Relaxed structures: P-3m1 MgCl2(0001) on P-3m1 Ba5Ta4O15(0001)

7 cells of MgCl2(0001) on 3 of Ba5Ta4O15(0001), with [5-4-10] along [1-100]; the film is strained by +4.7% and +4.7% in the plane and −3.0% along its normal. The learned potential PET-MAD placed the film on the substrate, for up to three pairs of terminations. DFT then relaxed up to 6 Å on each side of the interface, with the rest of the substrate held and the rest of the film rigid, and the same atoms of each slab alone.

The interface (30 Ba, 56 Cl, 28 Mg, 90 O and 24 Ta atoms), relaxed in r2SCAN+rVV10:
228
Lattice="0 10.0095 0 -8.6685 -5.0047 0 0 0 57.6" pbc="T T F"
Ba -8.667 -1.664 6.624
Ba -2.888 -1.664 6.624
Ba -5.778 3.341 6.624
O -7.263 -4.183 6.936
O -5.778 -1.631 6.943
O -7.197 0.809 6.94
O -4.373 0.821 6.936
O -1.418 0.809 6.94
O -8.667 3.374 6.943
O -2.888 3.374 6.943
O -4.308 5.813 6.94
O -1.484 5.826 6.936
Ta -5.781 0.002 7.786
Ta -0.002 0.002 7.786
Ta -2.891 5.006 7.786
Ba -5.78 -3.336 8.953
Ba -2.891 1.669 8.953
Ba -0.002 6.674 8.953
O -7.253 -0.853 9.256
O -4.303 -0.851 9.254
O -5.78 1.703 9.257
O -0.001 1.703 9.257
O -7.193 4.154 9.254
O -4.363 4.152 9.256
O -1.414 4.154 9.254
O -2.891 6.708 9.257
O -1.474 9.156 9.256
Ta -2.889 -1.667 10.3
Ta -5.779 3.337 10.3
Ta 0 3.337 10.3
O -7.224 -2.502 11.524
O -4.334 -2.502 11.524
Ba -5.779 0 11.524
O -2.889 0 11.524
Ba 0 0 11.524
O -7.224 2.502 11.524
O -4.334 2.502 11.524
O -1.445 2.502 11.524
O -5.779 5.005 11.524
Ba -2.889 5.005 11.524
O 0 5.005 11.524
O -1.445 7.507 11.524
Ta -5.779 -3.337 12.748
Ta -2.889 1.668 12.748
Ta 0 6.673 12.748
O -7.21 -4.162 13.777
O -5.779 -1.685 13.777
O -7.238 0.842 13.777
O -4.32 0.842 13.777
O -1.459 0.842 13.777
O -2.889 3.32 13.777
O -4.348 5.847 13.777
O -1.431 5.847 13.777
O 0 8.325 13.777
Ba -2.889 -1.668 14.022
Ba -5.779 3.337 14.022
Ba 0 3.337 14.022
Ta -5.779 0 15.226
Ta 0 0 15.226
Ta -2.889 5.005 15.226
O -7.203 -0.822 16.082
O -4.355 -0.822 16.082
O -1.424 -0.822 16.082
O -5.779 1.644 16.082
O 0 1.644 16.082
O -7.245 4.183 16.082
O -4.313 4.183 16.082
O -1.466 4.183 16.082
O -2.889 6.649 16.082
Ba -5.779 -3.337 16.611
Ba -2.889 1.668 16.611
Ba 0 6.673 16.611
Ba -2.889 -1.668 18.22
Ba -5.779 3.337 18.22
Ba 0 3.337 18.22
O -7.245 -4.183 18.749
O -5.779 -1.644 18.749
O -7.203 0.822 18.749
O -4.355 0.822 18.749
O -1.424 0.822 18.749
O -2.889 3.361 18.749
O -4.313 5.827 18.749
O -1.466 5.827 18.749
O 0 8.365 18.749
Ta -5.779 0 19.605
Ta 0 0 19.605
Ta -2.889 5.005 19.605
Ba -5.779 -3.337 20.809
Ba -2.889 1.668 20.809
Ba 0 6.673 20.809
O -7.238 -0.842 21.054
O -4.32 -0.842 21.054
O -1.459 -0.842 21.054
O -5.779 1.684 21.054
O 0 1.685 21.054
O -7.21 4.162 21.054
O -4.348 4.163 21.054
O -1.431 4.162 21.054
O -2.889 6.689 21.054
Ta -2.889 -1.668 22.083
Ta -5.779 3.337 22.083
Ta 0 3.337 22.083
O -7.224 -2.502 23.307
O -4.334 -2.502 23.307
Ba -5.779 0 23.307
O -2.889 0 23.307
Ba 0 0 23.307
O -7.224 2.502 23.307
O -4.334 2.502 23.307
O -1.445 2.502 23.307
O -5.779 5.005 23.307
Ba -2.889 5.005 23.307
O 0 5.005 23.307
O -1.445 7.507 23.307
Ta -5.779 -3.336 24.519
Ta -2.89 1.668 24.518
Ta 0 6.673 24.52
O -5.831 -1.7 25.569
O -4.283 0.808 25.567
O -7.226 0.892 25.57
O -1.452 0.89 25.576
O -2.937 3.301 25.577
O -7.171 5.814 25.578
O -1.39 5.814 25.576
O -4.34 5.899 25.574
O -0.044 8.309 25.575
Ba -5.776 3.34 25.871
Ba -0.004 3.337 25.874
Ba -2.888 8.337 25.867
Ta -5.781 0.004 27.028
Ta -8.666 5 27.039
Ta -2.89 5.006 27.047
O -8.494 -3.389 27.896
O -4.468 -0.969 27.875
O -1.49 -0.664 27.893
O -7.274 -0.646 27.888
O -5.589 1.621 27.884
O -7.356 4.037 27.901
O -1.579 4.038 27.902
O -4.389 4.359 27.894
O -2.708 6.628 27.896
Ba -5.787 -3.322 28.166
Ba -2.887 1.649 28.156
Ba -8.662 1.673 28.189
Cl -0.214 -0.099 31.233
Cl -7.618 -1.537 31.264
Cl -3.938 -0.796 31.262
Cl -6.432 2.024 31.255
Cl -2.694 2.754 31.278
Cl -5.167 5.636 31.276
Cl -1.434 6.33 31.26
Mg -6.847 4.171 32.542
Mg -1.866 8.508 32.539
Mg -5.582 -2.222 32.606
Mg -8.044 0.603 32.596
Mg -4.359 1.315 32.59
Mg -0.589 2.03 32.554
Mg -3.097 4.912 32.564
Cl -7.224 -3.692 33.891
Cl -5.994 -0.095 33.924
Cl -2.268 0.624 33.88
Cl -8.483 2.764 33.883
Cl -4.764 3.479 33.861
Cl -1.042 4.18 33.874
Cl -3.501 7.052 33.871
Cl -7.643 -1.532 36.927
Cl -3.928 -0.817 36.927
Cl -0.213 -0.102 36.927
Cl -6.405 2.043 36.927
Cl -2.69 2.758 36.927
Cl -5.167 5.617 36.927
Cl -1.452 6.332 36.927
Mg -5.579 -2.247 38.23
Mg -8.056 0.613 38.23
Mg -4.341 1.328 38.23
Mg -0.626 2.043 38.23
Mg -6.817 4.188 38.23
Mg -3.102 4.902 38.23
Mg -1.864 8.477 38.23
Cl -7.23 -3.677 39.533
Cl -5.992 -0.102 39.533
Cl -2.276 0.613 39.533
Cl -8.468 2.758 39.533
Cl -4.753 3.473 39.533
Cl -1.038 4.188 39.533
Cl -3.515 7.047 39.533
Cl -7.643 -1.532 42.597
Cl -3.928 -0.817 42.597
Cl -0.213 -0.102 42.597
Cl -6.405 2.043 42.597
Cl -2.69 2.758 42.597
Cl -5.167 5.617 42.597
Cl -1.452 6.332 42.597
Mg -5.579 -2.247 43.9
Mg -8.056 0.613 43.9
Mg -4.341 1.328 43.9
Mg -0.626 2.043 43.9
Mg -6.817 4.188 43.9
Mg -3.102 4.902 43.9
Mg -1.864 8.477 43.9
Cl -7.23 -3.677 45.203
Cl -5.992 -0.102 45.203
Cl -2.276 0.613 45.203
Cl -8.468 2.758 45.203
Cl -4.753 3.473 45.203
Cl -1.038 4.188 45.203
Cl -3.515 7.047 45.203
Cl -7.636 -1.527 48.277
Cl -3.921 -0.812 48.277
Cl -0.206 -0.097 48.277
Cl -6.398 2.048 48.277
Cl -2.683 2.763 48.277
Cl -5.16 5.623 48.277
Cl -1.445 6.338 48.277
Mg -5.571 -2.24 49.58
Mg -8.047 0.62 49.58
Mg -4.332 1.335 49.58
Mg -0.617 2.05 49.58
Mg -6.809 4.194 49.58
Mg -3.094 4.909 49.58
Mg -1.855 8.484 49.58
Cl -7.225 -3.673 50.893
Cl -5.987 -0.098 50.893
Cl -2.272 0.617 50.893
Cl -8.464 2.762 50.893
Cl -4.749 3.477 50.893
Cl -1.034 4.192 50.893
Cl -3.51 7.052 50.893

The strained slab of P-3m1 MgCl2(0001) alone (56 Cl and 28 Mg atoms), relaxed in r2SCAN+rVV10:
84
Lattice="0 10.0095 0 -8.6685 -5.0047 0 0 0 33.6" pbc="T T F"
Cl -7.65 -1.553 6.978
Cl -3.933 -0.837 6.978
Cl -0.221 -0.122 6.978
Cl -6.41 2.023 6.978
Cl -2.696 2.739 6.978
Cl -5.173 5.597 6.979
Cl -1.458 6.314 6.978
Mg -5.586 -2.266 8.291
Mg -8.063 0.594 8.291
Mg -4.348 1.309 8.29
Mg -0.632 2.024 8.29
Mg -6.826 4.168 8.29
Mg -3.11 4.885 8.291
Mg -1.871 8.459 8.291
Cl -7.235 -3.697 9.593
Cl -5.997 -0.122 9.593
Cl -2.282 0.593 9.594
Cl -8.474 2.735 9.593
Cl -4.759 3.453 9.593
Cl -1.044 4.167 9.594
Cl -3.52 7.028 9.595
Cl -7.645 -1.553 12.656
Cl -3.93 -0.838 12.656
Cl -0.214 -0.123 12.656
Cl -6.406 2.022 12.656
Cl -2.691 2.737 12.656
Cl -5.168 5.597 12.656
Cl -1.453 6.312 12.656
Mg -5.58 -2.268 13.959
Mg -8.057 0.592 13.959
Mg -4.342 1.307 13.959
Mg -0.627 2.022 13.959
Mg -6.819 4.167 13.959
Mg -3.104 4.882 13.959
Mg -1.865 8.457 13.959
Cl -7.231 -3.698 15.262
Cl -5.993 -0.123 15.262
Cl -2.278 0.592 15.262
Cl -8.47 2.737 15.262
Cl -4.755 3.452 15.262
Cl -1.04 4.167 15.262
Cl -3.516 7.027 15.262
Cl -7.645 -1.553 18.326
Cl -3.93 -0.838 18.326
Cl -0.214 -0.123 18.326
Cl -6.406 2.022 18.326
Cl -2.691 2.737 18.326
Cl -5.168 5.597 18.326
Cl -1.453 6.312 18.326
Mg -5.58 -2.268 19.629
Mg -8.057 0.592 19.629
Mg -4.342 1.307 19.629
Mg -0.627 2.022 19.629
Mg -6.819 4.167 19.629
Mg -3.104 4.882 19.629
Mg -1.865 8.457 19.629
Cl -7.231 -3.698 20.932
Cl -5.993 -0.123 20.932
Cl -2.278 0.592 20.932
Cl -8.47 2.737 20.932
Cl -4.755 3.452 20.932
Cl -1.04 4.167 20.932
Cl -3.516 7.027 20.932
Cl -7.638 -1.548 24.006
Cl -3.923 -0.833 24.006
Cl -0.208 -0.118 24.006
Cl -6.399 2.027 24.006
Cl -2.684 2.742 24.006
Cl -5.161 5.602 24.006
Cl -1.446 6.317 24.006
Mg -5.572 -2.261 25.309
Mg -8.049 0.599 25.309
Mg -4.333 1.314 25.309
Mg -0.618 2.029 25.309
Mg -6.81 4.174 25.309
Mg -3.095 4.888 25.309
Mg -1.857 8.463 25.309
Cl -7.227 -3.694 26.622
Cl -5.988 -0.119 26.622
Cl -2.273 0.596 26.622
Cl -8.465 2.741 26.622
Cl -4.75 3.456 26.622
Cl -1.035 4.171 26.622
Cl -3.512 7.031 26.622
